Relaxed structures: Pna21 LiB3O5(210) on P63mc ZnO(11-20)

1 cell of LiB3O5(210) on 3 of ZnO(11-20), with [001] along [0001]; the film is strained by +0.7% and −0.3% in the plane and +0.0% along its normal. The learned potential PET-MAD placed the film on the substrate, for up to three pairs of terminations. DFT then relaxed up to 6 Å on each side of the interface, with the rest of the substrate held and the rest of the film rigid, and the same atoms of each slab alone.

The interface (60 B, 20 Li, 184 O and 84 Zn atoms), relaxed in r2SCAN+rVV10:
348
Lattice="5.2019 0 0 0 16.7942 0 0 0 53.76" pbc="T T F"
O 3.242 0.98 6.759
O 0.642 4.628 6.762
O 3.242 6.578 6.759
O 0.642 10.227 6.762
O 3.242 12.176 6.759
O 0.642 15.825 6.762
Zn 5.065 0.711 7.005
Zn 2.465 4.895 7.007
Zn 5.065 6.309 7.005
Zn 2.465 10.493 7.007
Zn 5.065 11.907 7.005
Zn 2.465 16.091 7.007
Zn 2.601 1.911 8.33
Zn 0 3.692 8.329
Zn 2.601 7.509 8.33
Zn 0 9.29 8.329
Zn 2.601 13.107 8.33
Zn 0 14.888 8.329
O 0.631 1.843 8.381
O 3.232 3.761 8.38
O 0.631 7.442 8.381
O 3.232 9.359 8.38
O 0.631 13.04 8.381
O 3.232 14.957 8.38
O 3.218 0.95 9.977
Zn 5.193 0.916 10.011
O 0.618 4.651 9.978
Zn 2.592 4.683 10.013
O 3.218 6.548 9.977
Zn 5.193 6.514 10.011
O 0.618 10.249 9.978
Zn 2.592 10.281 10.013
O 3.218 12.146 9.977
Zn 5.193 12.112 10.011
O 0.618 15.847 9.978
Zn 2.592 15.879 10.013
O 0.627 1.866 11.6
Zn 2.603 1.866 11.6
Zn 0.002 3.732 11.6
O 3.228 3.732 11.6
O 0.627 7.464 11.6
Zn 2.603 7.464 11.6
Zn 0.002 9.33 11.6
O 3.228 9.33 11.6
O 0.627 13.062 11.6
Zn 2.603 13.062 11.6
Zn 0.002 14.928 11.6
O 3.228 14.928 11.6
Zn 0.002 0.933 13.216
O 3.228 0.933 13.216
O 0.627 4.665 13.216
Zn 2.603 4.665 13.216
Zn 0.002 6.531 13.216
O 3.228 6.531 13.216
O 0.627 10.263 13.216
Zn 2.603 10.263 13.216
Zn 0.002 12.129 13.216
O 3.228 12.129 13.216
O 0.627 15.861 13.216
Zn 2.603 15.861 13.216
O 0.627 1.866 14.832
Zn 2.603 1.866 14.832
Zn 0.002 3.732 14.832
O 3.228 3.732 14.832
O 0.627 7.464 14.832
Zn 2.603 7.464 14.832
Zn 0.002 9.33 14.832
O 3.228 9.33 14.832
O 0.627 13.062 14.832
Zn 2.603 13.062 14.832
Zn 0.002 14.928 14.832
O 3.228 14.928 14.832
Zn 0.002 0.933 16.448
O 3.228 0.933 16.448
O 0.627 4.665 16.448
Zn 2.603 4.665 16.448
Zn 0.002 6.531 16.448
O 3.228 6.531 16.448
O 0.627 10.263 16.448
Zn 2.603 10.263 16.448
Zn 0.002 12.129 16.448
O 3.228 12.129 16.448
O 0.627 15.861 16.448
Zn 2.603 15.861 16.448
O 0.627 1.866 18.064
Zn 2.603 1.866 18.064
Zn 0.002 3.732 18.064
O 3.228 3.732 18.064
O 0.627 7.464 18.064
Zn 2.603 7.464 18.064
Zn 0.002 9.33 18.064
O 3.228 9.33 18.064
O 0.627 13.062 18.064
Zn 2.603 13.062 18.064
Zn 0.002 14.928 18.064
O 3.228 14.928 18.064
Zn 0.002 0.933 19.68
O 3.228 0.933 19.68
O 0.627 4.665 19.68
Zn 2.603 4.665 19.68
Zn 0.002 6.531 19.68
O 3.228 6.531 19.68
O 0.627 10.263 19.68
Zn 2.603 10.263 19.68
Zn 0.002 12.129 19.68
O 3.228 12.129 19.68
O 0.627 15.861 19.68
Zn 2.603 15.861 19.68
O 0.627 1.866 21.296
Zn 2.603 1.866 21.296
Zn 0.002 3.732 21.296
O 3.228 3.732 21.296
O 0.627 7.464 21.296
Zn 2.603 7.464 21.296
Zn 0.002 9.33 21.296
O 3.228 9.33 21.296
O 0.627 13.062 21.296
Zn 2.603 13.062 21.296
Zn 0.002 14.928 21.296
O 3.228 14.928 21.296
O 0.625 4.711 22.845
Zn 2.578 4.734 22.81
Zn 0.003 0.833 22.884
O 3.231 0.838 22.858
O 3.228 6.566 22.895
Zn 5.186 6.556 22.887
O 0.631 10.323 22.906
Zn 2.613 10.314 22.916
Zn 0.025 12.208 22.975
O 3.236 12.186 22.962
O 0.626 15.764 22.983
Zn 2.611 15.762 22.974
O 3.225 3.588 24.26
Zn 5.171 3.579 24.303
O 0.642 7.613 24.4
Zn 2.578 1.745 24.456
O 0.613 1.764 24.513
Zn 2.602 7.612 24.453
Zn 0.008 9.471 24.559
O 3.231 9.454 24.599
Zn 2.627 13.045 24.629
O 0.633 13.028 24.675
Zn 0.028 14.941 24.706
O 3.231 14.939 24.659
Zn 2.54 4.635 25.675
O 0.6 4.66 25.778
O 3.263 6.481 25.86
Zn 5.195 6.553 25.863
O 3.221 1.124 26.188
Zn 5.199 1.066 26.28
O 0.607 10.134 26.323
Zn 2.643 10.184 26.346
O 3.245 12.049 26.298
O 0.647 15.999 26.284
Zn 2.645 16.026 26.284
Zn 0.044 12.064 26.357
O 3.068 4.294 27.531
Zn 5.024 4.347 27.465
Zn 2.556 13.361 27.554
O 0.703 2.275 27.734
Zn 2.69 2.348 27.688
Zn 2.543 6.29 27.676
O 0.697 6.754 27.66
Zn 0.615 8.692 27.699
O 0.679 13.195 27.806
O 3.281 15.047 27.811
O 2.599 8.845 27.868
Zn 0.024 15.089 27.925
O 3.958 1.676 28.998
B 0.007 2.251 29.024
O 3.736 7.045 29.135
B 3.237 8.561 29.08
O 4.481 9.357 29.141
O 5.049 3.845 29.37
Li 0.374 12.703 29.536
O 0.117 15.709 29.842
Li 2.951 0.588 30.041
O 0.931 1.805 30.123
O 0.726 10.902 30.101
B 0.444 4.539 30.342
B 4.047 6.503 30.336
O 2.398 8.686 30.27
B 5.082 9.827 30.277
B 4.313 15.047 30.424
O 4.261 13.679 30.506
O 2.721 11.933 30.61
O 5.186 5.792 30.713
B 1.737 2.614 30.877
O 1.538 4.001 31.019
B 1.767 11.081 31.016
O 3.284 15.8 31.052
B 2.37 7.864 31.346
Li 0.298 0.267 31.362
O 3.171 6.702 31.395
B 3.348 12.976 31.4
O 2.752 1.989 31.495
O 4.937 9.235 31.475
B 2.36 15.181 31.901
O 2.309 13.834 31.965
O 1.719 10.48 32.242
Li 2.87 4.928 32.31
O 1.564 8.074 32.42
B 0.798 9.366 32.474
O 4.132 12.384 32.52
O 1.528 15.979 32.645
B 3.381 2.183 32.772
O 4.148 3.471 32.781
Li 0.388 6.588 32.94
O 4.336 1.078 32.978
O 4.918 14.536 33.247
B 4.941 13.188 33.27
Li 3.049 11.136 33.565
O 0.684 4.756 33.702
O 2.345 2.284 33.794
O 0.177 9.541 33.777
B 0.784 15.379 33.785
B 4.956 3.712 33.856
O 4.31 7.427 34.114
O 0.652 12.535 34.107
B 4.346 0.425 34.165
O 2.768 5.618 34.17
B 4.322 8.784 34.186
B 1.74 4.838 34.611
B 1.721 13.26 34.614
O 0.174 16.442 34.612
O 3.244 9.501 34.678
O 1.726 14.615 34.655
B 2.35 1.543 34.917
O 4.919 3.023 35.017
B 3.382 6.672 34.975
O 3.275 0.505 35.059
O 2.754 12.479 35.051
Li 0.485 10.925 35.237
O 2.321 7.5 35.545
B 2.343 8.845 35.522
O 1.719 4.206 35.811
Li 3.097 15.474 35.826
O 1.543 1.809 35.982
B 0.778 3.074 36.026
O 4.138 6.07 36.095
O 1.537 9.624 36.296
B 3.378 12.621 36.363
O 4.143 13.886 36.408
Li 0.497 0.223 36.566
O 4.321 11.49 36.579
O 4.92 8.194 36.85
B 4.944 6.849 36.869
Li 3.086 4.77 37.154
O 0.154 3.214 37.338
O 0.677 15.188 37.329
B 0.781 9.023 37.415
O 2.314 12.667 37.368
B 4.955 14.151 37.47
O 4.327 1.079 37.736
O 0.647 6.191 37.708
B 4.321 2.434 37.773
B 4.339 10.857 37.78
O 2.773 16.051 37.775
B 1.721 6.903 38.224
O 0.174 10.084 38.223
B 1.74 15.275 38.221
O 3.244 3.144 38.289
O 1.726 8.258 38.266
B 2.35 11.98 38.528
B 3.382 0.315 38.586
O 4.919 13.46 38.628
O 2.754 6.122 38.662
O 3.275 10.942 38.669
Li 0.485 4.567 38.848
B 2.343 2.488 39.133
O 2.321 1.143 39.155
Li 3.097 9.117 39.437
O 1.719 14.643 39.422
O 1.543 12.246 39.593
B 0.778 13.511 39.637
O 4.138 16.507 39.706
O 1.537 3.267 39.907
B 3.378 6.264 39.973
O 4.143 7.529 40.019
O 4.321 5.133 40.19
Li 0.497 10.66 40.177
B 4.944 0.492 40.48
O 4.92 1.837 40.461
Li 3.086 15.207 40.764
O 0.677 8.831 40.94
O 0.154 13.651 40.949
B 0.781 2.666 41.026
O 2.314 6.31 40.978
B 4.955 7.794 41.081
O 4.327 11.516 41.346
O 0.647 16.628 41.318
B 4.339 4.5 41.391
O 2.773 9.694 41.386
B 4.321 12.871 41.384
B 1.721 0.545 41.835
O 0.174 3.727 41.834
B 1.74 8.918 41.832
O 1.726 1.901 41.877
O 3.249 13.577 41.911
B 2.358 5.629 42.135
O 4.952 7.048 42.2
B 3.426 10.722 42.221
O 3.287 4.585 42.289
O 2.735 16.572 42.325
Li 0.438 15.002 42.501
B 2.345 12.899 42.749
O 2.377 11.553 42.816
Li 3.009 2.784 43.004
O 1.739 8.253 43.013
O 1.554 5.873 43.208
B 0.781 7.159 43.228
O 4.234 10.058 43.267
O 1.484 13.674 43.466
O 3.995 1.296 43.735
Li 0.261 4.459 43.692
B 3.309 16.722 43.666
O 4.289 15.664 43.881
B 4.998 10.822 44.107
O 4.894 12.18 44.114
O 0.168 7.332 44.514
Li 2.934 9.02 44.534
O 0.453 2.715 44.647
B 0.754 13.083 44.627
O 2.243 16.731 44.657
B 4.815 1.591 44.752
O 4.117 5.335 44.936
O 0.737 10.223 44.943
O 2.582 3.582 45.045
B 4.335 6.705 45.083
B 4.312 14.963 45.069
B 1.844 11.011 45.418
O 0.069 14.092 45.395
B 1.542 2.804 45.498
B 2.93 4.854 45.458
O 1.687 12.386 45.474
O 2.997 10.478 45.746
O 3.457 7.469 45.799
Li 3.63 12.35 45.794
B 2.366 16.056 45.843
O 4.934 0.812 45.872
O 3.305 15.09 46.01
Li 0.162 8.755 46.15
O 2.146 5.546 46.292
B 0.945 0.822 46.521
B 2.255 6.971 46.458
O 1.651 2.02 46.595
O 1.562 16.468 46.889
O 1.373 7.723 46.999

The strained slab of Pna21 LiB3O5(210) alone (60 B, 20 Li and 100 O atoms), relaxed in r2SCAN+rVV10:
180
Lattice="5.2019 0 0 0 16.7942 0 0 0 32" pbc="T T F"
O 3.979 1.632 6.994
O 4.139 9.671 7.103
O 4.247 7.317 7.388
B 4.852 2.377 7.548
B 3.537 8.51 7.465
O 4.746 3.799 7.724
Li 2.775 0.583 7.814
O 0.698 11.035 7.966
O 2.316 8.514 8.107
B 4.963 10.068 8.133
O 0.848 1.867 8.207
Li 1.02 13.75 8.186
O 0.403 15.652 8.242
B 0.342 4.493 8.544
B 4.152 6.544 8.49
O 4.286 13.747 8.525
O 2.663 12.054 8.593
B 4.446 15.121 8.572
B 1.734 2.629 8.914
O 5.201 5.772 8.938
B 1.706 11.167 8.907
O 3.338 15.909 9.041
O 1.532 4.002 9.065
B 2.215 7.745 9.236
O 3.062 6.624 9.345
O 4.856 9.385 9.319
B 3.348 13.054 9.37
Li 0.312 0.315 9.465
O 2.76 1.991 9.486
O 2.28 13.951 9.878
B 2.395 15.312 9.883
O 1.69 10.466 10.097
Li 2.857 4.893 10.303
O 1.401 8.048 10.262
B 0.708 9.411 10.314
O 4.076 12.458 10.53
O 1.627 16.071 10.728
B 3.378 2.176 10.77
O 4.145 3.474 10.787
O 4.342 1.089 10.991
Li 0.415 6.566 11.006
O 4.971 14.575 11.197
B 4.938 13.227 11.255
Li 3.016 11.134 11.486
O 0.119 9.561 11.647
O 0.681 4.757 11.71
O 2.343 2.287 11.793
B 0.825 15.412 11.781
B 4.952 3.714 11.861
O 4.3 7.434 12.102
B 4.303 8.796 12.132
O 0.652 12.549 12.079
B 4.346 0.428 12.171
O 2.761 5.627 12.169
B 1.738 4.842 12.612
B 1.719 13.263 12.615
O 0.172 16.445 12.614
O 3.242 9.504 12.679
O 1.724 14.618 12.656
B 2.349 1.546 12.918
O 4.917 3.026 13.018
B 3.38 6.676 12.976
O 3.273 0.509 13.06
O 2.752 12.482 13.053
Li 0.483 10.928 13.239
O 2.319 7.503 13.546
B 2.341 8.848 13.523
O 1.718 4.209 13.812
Li 3.095 15.477 13.827
O 1.542 1.813 13.983
B 0.776 3.077 14.027
O 4.137 6.073 14.096
O 1.536 9.628 14.297
B 3.376 12.625 14.364
O 4.141 13.89 14.41
Li 0.496 0.226 14.567
O 4.319 11.493 14.581
B 4.943 6.852 14.87
O 4.918 8.198 14.851
Li 3.084 4.774 15.155
O 0.153 3.217 15.339
O 0.675 15.192 15.331
B 0.779 9.027 15.416
O 2.312 12.67 15.369
B 4.953 14.154 15.472
O 4.325 1.083 15.737
O 0.645 6.194 15.709
B 4.32 2.438 15.774
B 4.338 10.861 15.781
O 2.771 16.055 15.777
B 1.719 6.906 16.226
O 0.172 10.088 16.225
B 1.738 15.279 16.223
O 3.242 3.147 16.29
O 1.724 8.261 16.267
B 2.349 11.983 16.529
B 3.38 0.319 16.587
O 4.917 13.463 16.629
O 2.752 6.125 16.663
O 3.273 10.946 16.671
Li 0.483 4.571 16.849
B 2.341 2.491 17.134
O 2.319 1.146 17.157
Li 3.095 9.12 17.438
O 1.718 14.646 17.423
O 1.542 12.25 17.594
B 0.776 13.514 17.638
O 4.137 16.51 17.707
O 1.536 3.271 17.908
B 3.376 6.268 17.975
O 4.141 7.533 18.02
O 4.319 5.136 18.191
Li 0.496 10.663 18.178
B 4.943 0.495 18.481
O 4.918 1.84 18.462
Li 3.084 15.211 18.766
O 0.675 8.835 18.942
B 0.779 2.67 19.027
O 2.312 6.313 18.98
O 0.153 13.655 18.95
B 4.953 7.797 19.083
O 4.325 11.52 19.348
O 0.645 16.631 19.32
B 4.338 4.503 19.392
O 2.771 9.698 19.388
B 4.32 12.875 19.385
B 1.719 0.549 19.837
O 0.172 3.731 19.835
B 1.738 8.922 19.834
O 1.724 1.904 19.878
O 3.248 13.581 19.912
B 2.356 5.633 20.136
O 4.951 7.051 20.201
B 3.425 10.726 20.223
O 3.285 4.589 20.29
O 2.733 16.575 20.326
Li 0.436 15.006 20.503
O 2.375 11.556 20.817
B 2.344 12.902 20.75
Li 3.007 2.788 21.005
O 1.737 8.257 21.014
O 1.553 5.876 21.209
B 0.779 7.162 21.229
O 4.233 10.061 21.268
O 1.482 13.677 21.467
O 3.993 1.299 21.736
Li 0.26 4.463 21.693
B 3.307 16.726 21.667
O 4.287 15.667 21.882
B 4.996 10.825 22.108
O 4.893 12.184 22.115
O 0.167 7.335 22.516
Li 2.932 9.024 22.535
O 0.451 2.718 22.648
B 0.752 13.086 22.628
O 2.241 16.734 22.659
B 4.813 1.595 22.753
O 4.116 5.339 22.937
O 0.735 10.227 22.944
O 2.58 3.585 23.046
B 4.333 6.709 23.084
B 4.31 14.966 23.07
B 1.842 11.014 23.419
O 0.068 14.095 23.397
B 1.54 2.807 23.5
B 2.928 4.858 23.46
O 1.686 12.39 23.476
O 2.995 10.481 23.747
O 3.455 7.472 23.8
Li 3.628 12.353 23.796
B 2.364 16.059 23.845
O 4.932 0.815 23.873
O 3.303 15.094 24.012
Li 0.16 8.759 24.151
O 2.144 5.549 24.294
B 0.944 0.825 24.523
B 2.253 6.974 24.459
O 1.649 2.024 24.596
O 1.56 16.471 24.89
O 1.371 7.726 25
